Relaxed structures from a DFT study of these cases:
- SiH4 adsorbed on amorphous Si2N2O with 1.7 NH2, 3.4 OH and 3.4 NH per nm²
- the reaction O-H* + SiH4 → O-SiH3* + H2 on amorphous Si2N2O with 1.7 NH2, 3.4 OH and 3.4 NH per nm²
- the reaction N-H* + SiH4 → N-SiH3* + H2 on amorphous Si2N2O with 1.7 NH2, 3.4 OH and 3.4 NH per nm²

They can include metastable forms and reference structures, such as a clean host or a free molecule. Learned potentials proposed many of the starting structures, and made any amorphous part.

A slab (H26N38O18Si36), relaxed in r2SCAN+rVV10 with the first 43 atoms held:
118
Lattice="10.922 0 0 0.0679 10.7905 0 0 0 30" pbc="T T F"
H 0.708 9.594 6
H 10.115 7.177 6.79
N 0.896 10.101 6.853
H 7.609 5.787 6.981
H 4.85 7.588 7.139
H 3.106 3.447 7.18
H 0.412 4.178 7.151
H 6.426 8.573 7.281
H 3.903 5.499 7.486
H 7.761 3.693 7.649
O 9.733 1.228 7.785
H 4.053 0.94 7.923
N 7.094 8.241 7.956
Si 10.594 10.637 7.956
N 2.712 3.195 8.079
Si 4.576 6.609 8.206
Si 7.427 6.565 8.23
Si 10.137 7.73 8.165
N 9.49 9.339 8.226
N 7.232 0.273 8.261
Si 1.631 9.395 8.302
H 3.095 9.39 8.338
N 7.762 3.069 8.437
Si 1.142 3.917 8.402
H 6.286 0.528 8.525
Si 8.35 1.501 8.583
N 0.922 7.84 8.628
Si 3.59 1.934 8.909
Si 7.85 9.495 8.861
N 6.018 6.035 9.082
N 8.939 6.819 9.06
N 0.775 10.541 9.269
N 3.588 7.161 9.469
O 0.424 2.97 9.571
N 1.164 5.246 9.554
Si 1.85 6.815 9.665
O 4.874 2.335 9.835
O 2.588 1.441 10.069
Si 8.107 3.356 10.133
N 8.503 1.684 10.305
N 9.365 4.446 10.44
Si 9.002 6.091 10.548
Si 0.161 4.258 10.594
Si 1.458 0.441 10.608
N 7.652 9.66 10.612
Si 6.163 5.467 10.73
N 6.687 3.829 10.954
Si 3.832 7.175 11.188
Si 7.766 0.538 11.257
Si 5.566 2.568 11.288
O 10.335 6.608 11.292
N 2.101 7.255 11.346
O 2.449 10.034 11.268
N 7.524 6.309 11.392
O 4.797 5.892 11.499
N 0.431 1.041 11.886
N 6.267 1.113 11.974
O 4.387 8.37 12.142
Si 1.803 8.781 12.065
N 0.132 9.108 12.068
O 4.587 3.367 12.285
N 0.418 4.021 12.322
Si 7.957 9.21 12.321
N 8.795 10.729 12.539
Si 10.424 7.641 12.553
Si 10.464 10.613 12.679
Si 0.829 2.42 12.867
Si 8.009 6.414 13.034
N 8.825 7.918 12.975
N 2.448 2.235 13.328
N 6.628 9.33 13.415
Si 5.918 0.176 13.45
Si 3.679 3.377 13.594
Si 10.746 5.077 13.716
N 0.364 6.745 13.705
N 2.303 8.682 13.717
Si 3.977 8.979 13.655
N 4.305 10.684 13.743
N 8.986 5.158 13.762
O 3.194 4.825 14.107
O 10.903 2.144 14.265
N 6.871 6.457 14.292
O 10.722 10.465 14.306
Si 3.248 1.13 14.406
O 6.592 0.981 14.72
Si 6.43 8.093 14.702
O 6.839 3.682 14.79
Si 1.373 7.675 14.78
N 4.382 2.42 14.86
Si 7.693 5.061 14.98
N 4.764 8.217 14.952
N 0.624 4.565 15.145
Si 0.34 0.87 15.225
Si 6.032 2.382 15.349
H 4.231 7.478 15.409
N 2.024 0.671 15.512
H 0.354 3.678 15.537
Si 2.257 5.014 15.465
H 10.769 9.074 15.536
N 2.357 6.683 15.78
O 0.514 8.484 15.91
O 7.348 8.428 16.022
H 2.29 10.723 16.179
H 7.157 9.273 16.44
H 3.381 3.403 16.477
H 9.557 0.888 16.645
N 8.048 5.254 16.628
O 10.514 0.967 16.659
O 2.823 4.157 16.721
H 2.212 6.916 16.756
H 8.301 6.194 16.91
N 6.259 2.344 17.044
H 8.65 4.583 17.083
H 5.421 10.737 17.266
H 6.503 3.243 17.447
Si 5.622 1.145 18.108
H 4.35 1.553 18.76
H 6.598 0.793 19.17

A slab (H26N38O18Si36), relaxed in r2SCAN+rVV10 with the first 43 atoms held:
118
Lattice="10.922 0 0 0.0679 10.7905 0 0 0 30" pbc="T T F"
H 0.708 9.594 6
H 10.115 7.177 6.79
N 0.896 10.101 6.853
H 7.608 5.787 6.981
H 4.85 7.588 7.139
H 3.106 3.447 7.18
H 0.412 4.178 7.15
H 6.426 8.573 7.28
H 3.903 5.499 7.486
H 7.761 3.693 7.649
O 9.733 1.228 7.785
H 4.053 0.94 7.923
N 7.094 8.241 7.956
Si 10.594 10.637 7.956
N 2.712 3.195 8.079
Si 4.576 6.609 8.206
Si 7.427 6.565 8.23
Si 10.137 7.73 8.165
N 9.49 9.339 8.226
N 7.232 0.273 8.261
Si 1.631 9.395 8.302
H 3.095 9.39 8.338
N 7.762 3.068 8.437
Si 1.142 3.917 8.402
H 6.286 0.528 8.525
Si 8.35 1.5 8.583
N 0.922 7.84 8.628
Si 3.59 1.934 8.909
Si 7.85 9.495 8.861
N 6.018 6.035 9.082
N 8.939 6.819 9.06
N 0.775 10.541 9.269
N 3.588 7.161 9.469
O 0.424 2.97 9.571
N 1.164 5.246 9.554
Si 1.85 6.815 9.665
O 4.874 2.335 9.835
O 2.588 1.441 10.069
Si 8.107 3.356 10.133
N 8.503 1.684 10.305
N 9.365 4.446 10.44
Si 9.002 6.091 10.548
Si 0.161 4.258 10.594
Si 1.457 0.44 10.609
N 7.652 9.661 10.612
Si 6.163 5.467 10.729
N 6.687 3.829 10.954
Si 3.832 7.175 11.189
Si 7.767 0.539 11.259
Si 5.566 2.569 11.287
O 10.336 6.607 11.292
N 2.101 7.255 11.347
O 2.449 10.034 11.27
N 7.524 6.31 11.389
O 4.797 5.892 11.498
N 0.43 1.04 11.887
N 6.268 1.115 11.976
O 4.386 8.369 12.146
Si 1.804 8.78 12.067
N 0.133 9.107 12.071
O 4.584 3.369 12.281
N 0.414 4.02 12.323
Si 7.957 9.209 12.319
N 8.796 10.728 12.54
Si 10.423 7.64 12.553
Si 10.465 10.612 12.681
Si 0.825 2.42 12.869
Si 8.006 6.413 13.031
N 8.824 7.916 12.973
N 2.446 2.235 13.324
Si 5.915 0.173 13.445
N 6.627 9.331 13.412
Si 3.674 3.381 13.588
Si 10.739 5.075 13.719
N 0.362 6.743 13.707
N 2.304 8.679 13.72
Si 3.978 8.977 13.661
N 4.302 10.685 13.743
N 8.979 5.158 13.764
O 3.186 4.827 14.1
O 10.901 2.141 14.268
N 6.859 6.455 14.279
O 10.721 10.464 14.309
Si 3.245 1.133 14.404
O 6.589 0.974 14.722
Si 6.438 8.093 14.699
O 6.808 3.694 14.79
Si 1.372 7.671 14.781
N 4.377 2.426 14.856
Si 7.678 5.064 14.979
N 4.772 8.224 14.96
N 0.622 4.564 15.145
Si 0.338 0.868 15.229
Si 6.024 2.38 15.339
H 4.242 7.487 15.422
N 2.023 0.68 15.514
Si 2.254 5.013 15.462
H 10.768 9.069 15.539
H 0.337 3.69 15.557
N 2.356 6.68 15.782
O 0.512 8.478 15.913
O 7.392 8.409 15.993
H 2.297 10.75 16.198
H 7.341 9.296 16.362
H 3.356 3.382 16.46
N 8.027 5.254 16.623
H 9.575 0.786 16.693
O 10.522 0.955 16.668
O 2.826 4.152 16.714
H 2.202 6.91 16.758
H 8.391 6.153 16.909
N 6.281 2.249 17.024
H 8.474 4.505 17.13
H 5.464 10.576 17.476
H 7.75 0.094 17.566
H 6.259 3.101 17.566
Si 6.445 0.763 17.87
H 6.397 1.017 19.327
